Relaxed structures from a DFT study of the reaction AlMe3 → AlMe2* + Me* (dissociative adsorption) on Mo(110), with half a layer of O in threefold hollows (2×1)

They can include metastable forms and reference structures, such as a clean host or a free molecule. Learned potentials proposed many of the starting structures, and made any amorphous part.

A slab (Mo64O8), relaxed in r2SCAN+rVV10 with the first 32 atoms held:
72
Lattice="10.8912 0 0 -3.6304 10.2683 0 0 0 25" pbc="T T F"
Mo 0.908 1.284 6
Mo 3.63 1.284 6
Mo 6.353 1.284 6
Mo 9.076 1.284 6
Mo 0 3.851 6
Mo 2.723 3.851 6
Mo 5.446 3.851 6
Mo 8.168 3.851 6
Mo -0.908 6.418 6
Mo 1.815 6.418 6
Mo 4.538 6.418 6
Mo 7.261 6.418 6
Mo -1.815 8.985 6
Mo 0.908 8.985 6
Mo 3.63 8.985 6
Mo 6.353 8.985 6
Mo 0 0 8.223
Mo 2.723 0 8.223
Mo 5.446 0 8.223
Mo 8.168 0 8.223
Mo -0.908 2.567 8.223
Mo 1.815 2.567 8.223
Mo 4.538 2.567 8.223
Mo 7.261 2.567 8.223
Mo -1.815 5.134 8.223
Mo 0.908 5.134 8.223
Mo 3.63 5.134 8.223
Mo 6.353 5.134 8.223
Mo -2.723 7.701 8.223
Mo 0 7.701 8.223
Mo 2.723 7.701 8.223
Mo 5.446 7.701 8.223
Mo 3.611 1.297 10.431
Mo 9.056 1.298 10.431
Mo 2.704 3.865 10.432
Mo 8.149 3.865 10.431
Mo 1.796 6.432 10.431
Mo 7.241 6.432 10.43
Mo 0.888 8.999 10.43
Mo 6.334 8.999 10.431
Mo 0.901 1.292 10.484
Mo 6.347 1.292 10.485
Mo -0.006 3.859 10.484
Mo 5.44 3.859 10.484
Mo -0.914 6.426 10.485
Mo 4.532 6.427 10.484
Mo -1.822 8.993 10.485
Mo 3.624 8.993 10.484
Mo 5.335 0.082 12.631
Mo 10.781 0.082 12.63
Mo 4.428 2.649 12.631
Mo 9.873 2.648 12.631
Mo 3.521 5.216 12.632
Mo 8.967 5.216 12.632
Mo 2.612 7.782 12.632
Mo 8.058 7.781 12.631
Mo 1.833 2.539 12.698
Mo 7.278 2.539 12.699
Mo 0.927 5.106 12.699
Mo 6.372 5.106 12.698
Mo 0.018 7.673 12.699
Mo 5.464 7.674 12.698
Mo -0.89 10.239 12.699
Mo 4.555 10.241 12.699
O 1.302 0.916 13.81
O 6.747 0.916 13.811
O 0.394 3.483 13.81
O 5.839 3.484 13.81
O -0.511 6.051 13.811
O 4.935 6.051 13.81
O -1.422 8.617 13.81
O 4.025 8.618 13.81

A slab (AlC3H9Mo64O8), relaxed in r2SCAN+rVV10 with the first 32 atoms held:
85
Lattice="10.8912 0 0 -3.6304 10.2683 0 0 0 25" pbc="T T F"
Mo 0.908 1.284 6
Mo 3.63 1.284 6
Mo 6.353 1.284 6
Mo 9.076 1.284 6
Mo 0 3.851 6
Mo 2.723 3.851 6
Mo 5.446 3.851 6
Mo 8.168 3.851 6
Mo -0.908 6.418 6
Mo 1.815 6.418 6
Mo 4.538 6.418 6
Mo 7.261 6.418 6
Mo -1.815 8.985 6
Mo 0.908 8.985 6
Mo 3.63 8.985 6
Mo 6.353 8.985 6
Mo 0 0 8.223
Mo 2.723 0 8.223
Mo 5.446 0 8.223
Mo 8.168 0 8.223
Mo -0.908 2.567 8.223
Mo 1.815 2.567 8.223
Mo 4.538 2.567 8.223
Mo 7.261 2.567 8.223
Mo -1.815 5.134 8.223
Mo 0.908 5.134 8.223
Mo 3.63 5.134 8.223
Mo 6.353 5.134 8.223
Mo -2.723 7.701 8.223
Mo 0 7.701 8.223
Mo 2.723 7.701 8.223
Mo 5.446 7.701 8.223
Mo 9.062 1.293 10.423
Mo 8.155 3.867 10.42
Mo 1.8 6.437 10.413
Mo 7.241 6.446 10.419
Mo 0.893 9.001 10.433
Mo 6.332 8.995 10.426
Mo 0.891 1.284 10.48
Mo 3.608 1.306 10.453
Mo 6.344 1.3 10.483
Mo 2.716 3.845 10.454
Mo 0.004 3.85 10.481
Mo 5.448 3.858 10.486
Mo -0.916 6.432 10.482
Mo 4.53 6.422 10.48
Mo -1.819 8.994 10.483
Mo 3.627 8.989 10.485
Mo 5.333 0.088 12.626
Mo 10.786 0.112 12.622
Mo 9.874 2.658 12.62
Mo 0.923 5.127 12.628
Mo 3.512 5.246 12.626
Mo 8.941 5.231 12.587
Mo 2.619 7.755 12.644
Mo 8.066 7.785 12.629
Mo 7.289 2.536 12.678
Mo 4.419 2.576 12.737
Mo 6.368 5.095 12.667
Mo 0.023 7.662 12.703
Mo 5.471 7.679 12.689
Mo -0.914 10.23 12.698
Mo 4.557 10.232 12.692
Mo 1.859 2.591 12.776
O 1.301 0.878 13.836
O 6.763 0.91 13.807
O 5.936 3.494 13.82
O 4.97 6.05 13.806
O -1.397 8.597 13.819
O 4.017 8.607 13.809
O -0.457 5.968 13.949
O 0.366 3.531 13.957
C 3.34 2.959 14.671
H 4.013 2.214 15.124
H 2.347 2.712 15.067
H 3.611 3.942 15.067
Al -0.223 4.708 15.314
H 8.067 4.591 15.564
H 8.786 3.025 15.883
H 2.101 5.681 15.892
C 8.94 4.103 16.01
C 1.255 5.269 16.452
H 8.887 4.303 17.087
H 1.645 4.463 17.081
H 0.915 6.06 17.13

A slab (AlC3H9Mo64O8), relaxed in r2SCAN+rVV10 with the first 32 atoms held:
85
Lattice="10.8912 0 0 -3.6304 10.2683 0 0 0 25" pbc="T T F"
Mo 0.908 1.284 6
Mo 3.63 1.284 6
Mo 6.353 1.284 6
Mo 9.076 1.284 6
Mo 0 3.851 6
Mo 2.723 3.851 6
Mo 5.446 3.851 6
Mo 8.168 3.851 6
Mo -0.908 6.418 6
Mo 1.815 6.418 6
Mo 4.538 6.418 6
Mo 7.261 6.418 6
Mo -1.815 8.985 6
Mo 0.908 8.985 6
Mo 3.63 8.985 6
Mo 6.353 8.985 6
Mo 0 0 8.223
Mo 2.723 0 8.223
Mo 5.446 0 8.223
Mo 8.168 0 8.223
Mo -0.908 2.567 8.223
Mo 1.815 2.567 8.223
Mo 4.538 2.567 8.223
Mo 7.261 2.567 8.223
Mo -1.815 5.134 8.223
Mo 0.908 5.134 8.223
Mo 3.63 5.134 8.223
Mo 6.353 5.134 8.223
Mo -2.723 7.701 8.223
Mo 0 7.701 8.223
Mo 2.723 7.701 8.223
Mo 5.446 7.701 8.223
Mo 3.612 1.296 10.424
Mo 9.059 1.313 10.419
Mo 2.704 3.852 10.424
Mo 8.142 3.871 10.431
Mo 1.805 6.443 10.442
Mo 7.237 6.432 10.429
Mo 0.918 8.982 10.448
Mo 6.343 9.007 10.415
Mo 0.904 1.29 10.482
Mo 6.346 1.297 10.477
Mo -0.005 3.859 10.477
Mo 5.435 3.861 10.492
Mo -0.912 6.425 10.482
Mo 4.515 6.444 10.497
Mo -1.818 8.99 10.476
Mo 3.632 8.998 10.481
Mo 5.345 0.082 12.6
Mo 10.793 0.079 12.617
Mo 4.43 2.628 12.644
Mo 9.862 2.639 12.622
Mo 3.477 5.19 12.583
Mo 8.936 5.212 12.632
Mo 8.043 7.786 12.632
Mo 1.833 2.519 12.69
Mo 7.267 2.55 12.697
Mo 0.9 5.08 12.678
Mo 6.356 5.109 12.711
Mo -0.003 7.651 12.671
Mo 5.466 7.699 12.665
Mo -0.879 10.229 12.689
Mo 4.558 10.246 12.663
Mo 2.601 7.695 12.87
O 1.308 0.901 13.805
O 6.764 0.912 13.793
O 0.388 3.457 13.8
O 5.818 3.482 13.823
O -0.526 6.02 13.804
O -1.405 8.6 13.803
O 4.933 6.064 13.91
O 4.197 8.705 13.864
H 1.682 8.336 14.733
C 2.191 7.426 15.15
H 2.506 4.157 15.413
Al 4.027 6.326 15.501
H 1.393 6.766 15.491
C 3.299 4.58 16.038
H 2.647 7.931 16.021
H 4.099 3.835 16.096
H 5.51 8.29 16.264
C 5.209 7.327 16.686
H 6.125 6.758 16.88
H 2.871 4.671 17.044
H 4.756 7.529 17.662

A slab (AlC3H9Mo64O8), relaxed in r2SCAN+rVV10 with the first 32 atoms held:
85
Lattice="10.8912 0 0 -3.6304 10.2683 0 0 0 25" pbc="T T F"
Mo 0.908 1.284 6
Mo 3.63 1.284 6
Mo 6.353 1.284 6
Mo 9.076 1.284 6
Mo 0 3.851 6
Mo 2.723 3.851 6
Mo 5.446 3.851 6
Mo 8.168 3.851 6
Mo -0.908 6.418 6
Mo 1.815 6.418 6
Mo 4.538 6.418 6
Mo 7.261 6.418 6
Mo -1.815 8.985 6
Mo 0.908 8.985 6
Mo 3.63 8.985 6
Mo 6.353 8.985 6
Mo 0 0 8.223
Mo 2.723 0 8.223
Mo 5.446 0 8.223
Mo 8.168 0 8.223
Mo -0.908 2.567 8.223
Mo 1.815 2.567 8.223
Mo 4.538 2.567 8.223
Mo 7.261 2.567 8.223
Mo -1.815 5.134 8.223
Mo 0.908 5.134 8.223
Mo 3.63 5.134 8.223
Mo 6.353 5.134 8.223
Mo -2.723 7.701 8.223
Mo 0 7.701 8.223
Mo 2.723 7.701 8.223
Mo 5.446 7.701 8.223
Mo 3.612 1.296 10.424
Mo 9.059 1.313 10.418
Mo 2.704 3.852 10.424
Mo 8.142 3.871 10.431
Mo 1.805 6.443 10.443
Mo 7.237 6.432 10.428
Mo 0.918 8.983 10.448
Mo 6.343 9.006 10.415
Mo 0.904 1.29 10.483
Mo 6.346 1.296 10.477
Mo -0.005 3.859 10.478
Mo 5.435 3.861 10.492
Mo -0.912 6.425 10.482
Mo 4.515 6.443 10.497
Mo -1.818 8.99 10.477
Mo 3.633 8.998 10.481
Mo 5.345 0.08 12.6
Mo 10.793 0.078 12.617
Mo 4.429 2.629 12.643
Mo 9.862 2.639 12.622
Mo 3.476 5.187 12.583
Mo 8.935 5.212 12.632
Mo 8.042 7.784 12.632
Mo 1.833 2.518 12.69
Mo 7.267 2.548 12.697
Mo 0.9 5.081 12.679
Mo 6.356 5.109 12.711
Mo -0.004 7.651 12.671
Mo 5.465 7.698 12.664
Mo -0.88 10.228 12.689
Mo 4.558 10.246 12.663
Mo 2.6 7.694 12.87
O 1.308 0.901 13.804
O 6.764 0.911 13.793
O 0.388 3.457 13.8
O 5.819 3.482 13.823
O -0.526 6.02 13.804
O -1.405 8.6 13.803
O 4.931 6.063 13.909
O 4.197 8.705 13.864
H 1.683 8.326 14.734
C 2.194 7.419 15.153
H 2.531 4.138 15.404
Al 4.028 6.321 15.503
H 1.396 6.758 15.493
C 3.313 4.57 16.038
H 2.645 7.926 16.025
H 4.12 3.834 16.104
H 5.479 8.302 16.285
C 5.212 7.321 16.686
H 6.146 6.77 16.844
H 2.872 4.657 17.038
H 4.776 7.484 17.677

A slab (AlC3H9Mo64O8), relaxed in r2SCAN+rVV10 with the first 32 atoms held:
85
Lattice="10.8912 0 0 -3.6304 10.2683 0 0 0 25" pbc="T T F"
Mo 0.908 1.284 6
Mo 3.63 1.284 6
Mo 6.353 1.284 6
Mo 9.076 1.284 6
Mo 0 3.851 6
Mo 2.723 3.851 6
Mo 5.446 3.851 6
Mo 8.168 3.851 6
Mo -0.908 6.418 6
Mo 1.815 6.418 6
Mo 4.538 6.418 6
Mo 7.261 6.418 6
Mo -1.815 8.985 6
Mo 0.908 8.985 6
Mo 3.63 8.985 6
Mo 6.353 8.985 6
Mo 0 0 8.223
Mo 2.723 0 8.223
Mo 5.446 0 8.223
Mo 8.168 0 8.223
Mo -0.908 2.567 8.223
Mo 1.815 2.567 8.223
Mo 4.538 2.567 8.223
Mo 7.261 2.567 8.223
Mo -1.815 5.134 8.223
Mo 0.908 5.134 8.223
Mo 3.63 5.134 8.223
Mo 6.353 5.134 8.223
Mo -2.723 7.701 8.223
Mo 0 7.701 8.223
Mo 2.723 7.701 8.223
Mo 5.446 7.701 8.223
Mo 3.612 1.296 10.424
Mo 9.06 1.314 10.418
Mo 2.704 3.852 10.424
Mo 8.143 3.871 10.431
Mo 1.806 6.443 10.443
Mo 7.237 6.432 10.428
Mo 0.918 8.983 10.448
Mo 6.343 9.006 10.415
Mo 0.904 1.29 10.482
Mo 6.346 1.297 10.477
Mo -0.004 3.859 10.478
Mo 5.435 3.861 10.492
Mo -0.911 6.424 10.482
Mo 4.515 6.443 10.497
Mo -1.818 8.99 10.477
Mo 3.633 8.999 10.48
Mo 5.345 0.08 12.6
Mo 10.793 0.079 12.616
Mo 4.429 2.628 12.645
Mo 9.862 2.64 12.622
Mo 3.477 5.188 12.583
Mo 8.936 5.212 12.632
Mo 8.042 7.783 12.632
Mo 1.835 2.519 12.692
Mo 7.267 2.549 12.696
Mo 0.9 5.08 12.678
Mo 6.357 5.109 12.711
Mo -0.002 7.652 12.671
Mo 5.463 7.698 12.663
Mo -0.881 10.227 12.688
Mo 4.558 10.246 12.663
Mo 2.6 7.692 12.871
O 1.308 0.901 13.804
O 6.765 0.912 13.793
O 0.389 3.457 13.8
O 5.819 3.482 13.823
O -0.526 6.02 13.804
O -1.406 8.599 13.802
O 4.934 6.062 13.91
O 4.196 8.705 13.864
H 1.681 8.315 14.736
C 2.197 7.411 15.155
H 2.529 4.141 15.421
Al 4.035 6.318 15.505
H 1.404 6.747 15.497
C 3.32 4.569 16.046
H 2.648 7.921 16.025
H 4.125 3.829 16.101
H 5.483 8.305 16.282
C 5.217 7.324 16.686
H 6.152 6.775 16.847
H 2.893 4.655 17.053
H 4.78 7.489 17.676

A slab (AlC3H9Mo64O8), relaxed in r2SCAN+rVV10 with the first 32 atoms held:
85
Lattice="10.8912 0 0 -3.6304 10.2683 0 0 0 25" pbc="T T F"
Mo 0.908 1.284 6
Mo 3.63 1.284 6
Mo 6.353 1.284 6
Mo 9.076 1.284 6
Mo 0 3.851 6
Mo 2.723 3.851 6
Mo 5.446 3.851 6
Mo 8.168 3.851 6
Mo -0.908 6.418 6
Mo 1.815 6.418 6
Mo 4.538 6.418 6
Mo 7.261 6.418 6
Mo -1.815 8.985 6
Mo 0.908 8.985 6
Mo 3.63 8.985 6
Mo 6.353 8.985 6
Mo 0 0 8.223
Mo 2.723 0 8.223
Mo 5.446 0 8.223
Mo 8.168 0 8.223
Mo -0.908 2.567 8.223
Mo 1.815 2.567 8.223
Mo 4.538 2.567 8.223
Mo 7.261 2.567 8.223
Mo -1.815 5.134 8.223
Mo 0.908 5.134 8.223
Mo 3.63 5.134 8.223
Mo 6.353 5.134 8.223
Mo -2.723 7.701 8.223
Mo 0 7.701 8.223
Mo 2.723 7.701 8.223
Mo 5.446 7.701 8.223
Mo 3.613 1.303 10.429
Mo 9.06 1.297 10.434
Mo 2.705 3.868 10.422
Mo 8.156 3.865 10.43
Mo 1.798 6.433 10.407
Mo 7.244 6.443 10.438
Mo 0.892 9.002 10.423
Mo 0.904 1.291 10.487
Mo 6.345 1.299 10.487
Mo -0.002 3.853 10.481
Mo 5.446 3.858 10.483
Mo -0.914 6.429 10.483
Mo 4.523 6.415 10.463
Mo -1.823 8.996 10.499
Mo 3.632 8.989 10.481
Mo 6.34 8.994 10.455
Mo 5.328 0.091 12.627
Mo 9.867 2.619 12.634
Mo 4.413 2.657 12.626
Mo 6.373 5.128 12.638
Mo 8.968 5.24 12.636
Mo 3.513 5.257 12.583
Mo 2.628 7.79 12.614
Mo 10.747 0.052 12.674
Mo 1.841 2.527 12.687
Mo 7.285 2.561 12.719
Mo 0.933 5.095 12.679
Mo 0.03 7.671 12.673
Mo 8.07 7.731 12.707
Mo -0.887 10.233 12.684
Mo 4.514 10.255 12.686
Mo 5.458 7.681 12.756
O 1.342 0.924 13.812
O 6.739 0.937 13.817
O 0.395 3.464 13.794
O -0.48 6.037 13.81
O -1.312 8.621 13.824
O 3.997 8.637 13.828
O 5.852 3.508 13.941
O 4.988 5.923 13.985
C 6.92 8.44 14.542
H 7.049 9.493 14.859
H 5.949 8.139 14.961
H 7.668 7.871 15.112
Al 5.269 4.642 15.326
H 2.699 4.597 15.712
H 3.343 2.967 15.779
H 7.698 5.365 15.852
C 3.561 4.008 16.044
C 6.794 5.151 16.432
H 6.581 6.04 17.034
H 3.567 4.054 17.139
H 7.055 4.353 17.135

A slab (AlC3H9Mo64O8), relaxed in r2SCAN+rVV10 with the first 32 atoms held:
85
Lattice="10.8912 0 0 -3.6304 10.2683 0 0 0 25" pbc="T T F"
Mo 0.908 1.284 6
Mo 3.63 1.284 6
Mo 6.353 1.284 6
Mo 9.076 1.284 6
Mo 0 3.851 6
Mo 2.723 3.851 6
Mo 5.446 3.851 6
Mo 8.168 3.851 6
Mo -0.908 6.418 6
Mo 1.815 6.418 6
Mo 4.538 6.418 6
Mo 7.261 6.418 6
Mo -1.815 8.985 6
Mo 0.908 8.985 6
Mo 3.63 8.985 6
Mo 6.353 8.985 6
Mo 0 0 8.223
Mo 2.723 0 8.223
Mo 5.446 0 8.223
Mo 8.168 0 8.223
Mo -0.908 2.567 8.223
Mo 1.815 2.567 8.223
Mo 4.538 2.567 8.223
Mo 7.261 2.567 8.223
Mo -1.815 5.134 8.223
Mo 0.908 5.134 8.223
Mo 3.63 5.134 8.223
Mo 6.353 5.134 8.223
Mo -2.723 7.701 8.223
Mo 0 7.701 8.223
Mo 2.723 7.701 8.223
Mo 5.446 7.701 8.223
Mo 3.613 1.303 10.43
Mo 9.06 1.296 10.434
Mo 2.705 3.868 10.422
Mo 8.156 3.865 10.43
Mo 1.797 6.434 10.407
Mo 7.243 6.444 10.439
Mo 0.892 9.002 10.424
Mo 0.903 1.291 10.486
Mo 6.345 1.299 10.488
Mo -0.003 3.853 10.48
Mo 5.445 3.858 10.483
Mo -0.915 6.43 10.482
Mo 4.523 6.416 10.463
Mo -1.823 8.996 10.499
Mo 3.631 8.989 10.481
Mo 6.34 8.994 10.456
Mo 5.328 0.093 12.628
Mo 9.867 2.619 12.634
Mo 4.413 2.655 12.626
Mo 6.371 5.128 12.639
Mo 8.967 5.241 12.636
Mo 3.512 5.258 12.581
Mo 2.628 7.789 12.614
Mo 10.745 0.052 12.674
Mo 1.84 2.526 12.688
Mo 7.286 2.562 12.719
Mo 0.932 5.095 12.679
Mo 0.029 7.67 12.672
Mo 8.069 7.731 12.708
Mo -0.888 10.233 12.684
Mo 4.513 10.254 12.686
Mo 5.457 7.679 12.758
O 1.342 0.925 13.812
O 6.741 0.937 13.816
O 0.395 3.464 13.795
O -0.48 6.037 13.81
O -1.312 8.621 13.824
O 3.996 8.636 13.828
O 5.855 3.507 13.939
O 4.982 5.917 13.989
C 6.92 8.437 14.544
H 7.051 9.49 14.862
H 5.948 8.138 14.961
H 7.667 7.868 15.114
Al 5.261 4.632 15.326
H 2.684 4.524 15.683
H 3.376 2.914 15.771
H 7.679 5.373 15.863
C 3.559 3.963 16.03
C 6.776 5.148 16.44
H 6.555 6.033 17.046
H 3.549 4.018 17.124
H 7.043 4.349 17.139

A slab (AlC3H9Mo64O8), relaxed in r2SCAN+rVV10 with the first 32 atoms held:
85
Lattice="10.8912 0 0 -3.6304 10.2683 0 0 0 25" pbc="T T F"
Mo 0.908 1.284 6
Mo 3.63 1.284 6
Mo 6.353 1.284 6
Mo 9.076 1.284 6
Mo 0 3.851 6
Mo 2.723 3.851 6
Mo 5.446 3.851 6
Mo 8.168 3.851 6
Mo -0.908 6.418 6
Mo 1.815 6.418 6
Mo 4.538 6.418 6
Mo 7.261 6.418 6
Mo -1.815 8.985 6
Mo 0.908 8.985 6
Mo 3.63 8.985 6
Mo 6.353 8.985 6
Mo 0 0 8.223
Mo 2.723 0 8.223
Mo 5.446 0 8.223
Mo 8.168 0 8.223
Mo -0.908 2.567 8.223
Mo 1.815 2.567 8.223
Mo 4.538 2.567 8.223
Mo 7.261 2.567 8.223
Mo -1.815 5.134 8.223
Mo 0.908 5.134 8.223
Mo 3.63 5.134 8.223
Mo 6.353 5.134 8.223
Mo -2.723 7.701 8.223
Mo 0 7.701 8.223
Mo 2.723 7.701 8.223
Mo 5.446 7.701 8.223
Mo 3.613 1.303 10.429
Mo 9.059 1.297 10.434
Mo 2.705 3.869 10.422
Mo 8.156 3.865 10.43
Mo 1.798 6.433 10.407
Mo 7.244 6.444 10.439
Mo 0.892 9.002 10.424
Mo 0.903 1.292 10.487
Mo 6.345 1.299 10.488
Mo -0.003 3.853 10.481
Mo 5.446 3.858 10.482
Mo -0.915 6.43 10.482
Mo 4.523 6.415 10.464
Mo -1.823 8.996 10.499
Mo 3.631 8.989 10.482
Mo 6.34 8.994 10.455
Mo 5.328 0.092 12.627
Mo 9.867 2.62 12.634
Mo 4.414 2.657 12.625
Mo 6.372 5.129 12.637
Mo 8.967 5.24 12.636
Mo 3.512 5.255 12.585
Mo 2.629 7.79 12.613
Mo 10.746 0.053 12.674
Mo 1.841 2.526 12.688
Mo 7.285 2.562 12.72
Mo 0.931 5.094 12.677
Mo 0.029 7.671 12.672
Mo 8.07 7.733 12.706
Mo -0.887 10.232 12.683
Mo 4.513 10.255 12.686
Mo 5.458 7.683 12.756
O 1.341 0.924 13.811
O 6.739 0.938 13.816
O 0.396 3.465 13.795
O -0.48 6.038 13.809
O -1.312 8.622 13.824
O 3.997 8.637 13.828
O 5.848 3.508 13.94
O 4.99 5.925 13.986
C 6.92 8.44 14.542
H 7.048 9.492 14.861
H 5.949 8.138 14.961
H 7.668 7.871 15.11
Al 5.283 4.649 15.329
H 2.695 4.404 15.564
H 7.715 5.397 15.825
H 3.509 2.935 16.067
C 3.586 4.028 16.078
C 6.832 5.128 16.415
H 3.494 4.336 17.125
H 7.126 4.286 17.05
H 6.626 5.967 17.086

A slab (AlC3H9Mo64O8), relaxed in r2SCAN+rVV10 with the first 32 atoms held:
85
Lattice="10.8912 0 0 -3.6304 10.2683 0 0 0 25" pbc="T T F"
Mo 0.908 1.284 6
Mo 3.63 1.284 6
Mo 6.353 1.284 6
Mo 9.076 1.284 6
Mo 0 3.851 6
Mo 2.723 3.851 6
Mo 5.446 3.851 6
Mo 8.168 3.851 6
Mo -0.908 6.418 6
Mo 1.815 6.418 6
Mo 4.538 6.418 6
Mo 7.261 6.418 6
Mo -1.815 8.985 6
Mo 0.908 8.985 6
Mo 3.63 8.985 6
Mo 6.353 8.985 6
Mo 0 0 8.223
Mo 2.723 0 8.223
Mo 5.446 0 8.223
Mo 8.168 0 8.223
Mo -0.908 2.567 8.223
Mo 1.815 2.567 8.223
Mo 4.538 2.567 8.223
Mo 7.261 2.567 8.223
Mo -1.815 5.134 8.223
Mo 0.908 5.134 8.223
Mo 3.63 5.134 8.223
Mo 6.353 5.134 8.223
Mo -2.723 7.701 8.223
Mo 0 7.701 8.223
Mo 2.723 7.701 8.223
Mo 5.446 7.701 8.223
Mo 3.612 1.303 10.429
Mo 9.06 1.296 10.434
Mo 2.705 3.869 10.422
Mo 8.155 3.864 10.43
Mo 1.797 6.434 10.407
Mo 7.244 6.444 10.438
Mo 0.892 9.002 10.423
Mo 0.903 1.292 10.485
Mo 6.344 1.299 10.487
Mo -0.003 3.852 10.48
Mo 5.445 3.858 10.482
Mo -0.915 6.429 10.481
Mo 4.523 6.416 10.463
Mo -1.823 8.996 10.498
Mo 3.631 8.989 10.48
Mo 6.34 8.995 10.455
Mo 5.327 0.092 12.627
Mo 9.866 2.619 12.634
Mo 4.412 2.657 12.625
Mo 6.371 5.128 12.637
Mo 8.967 5.241 12.635
Mo 3.511 5.257 12.583
Mo 2.627 7.789 12.613
Mo 10.743 0.05 12.676
Mo 1.838 2.524 12.686
Mo 7.283 2.563 12.718
Mo 0.931 5.093 12.677
Mo 0.029 7.669 12.672
Mo 8.069 7.734 12.706
Mo -0.888 10.232 12.683
Mo 4.512 10.255 12.685
Mo 5.457 7.681 12.756
O 1.342 0.924 13.812
O 6.74 0.938 13.816
O 0.394 3.464 13.794
O -0.48 6.037 13.809
O -1.311 8.62 13.824
O 3.995 8.636 13.827
O 5.848 3.508 13.939
O 4.987 5.923 13.985
C 6.919 8.45 14.54
H 7.04 9.504 14.857
H 5.95 8.142 14.959
H 7.672 7.889 15.11
Al 5.269 4.643 15.326
H 2.694 4.569 15.686
H 3.369 2.957 15.823
H 7.689 5.401 15.841
C 3.563 4.011 16.051
C 6.798 5.15 16.426
H 3.555 4.099 17.143
H 7.085 4.337 17.1
H 6.576 6.016 17.058
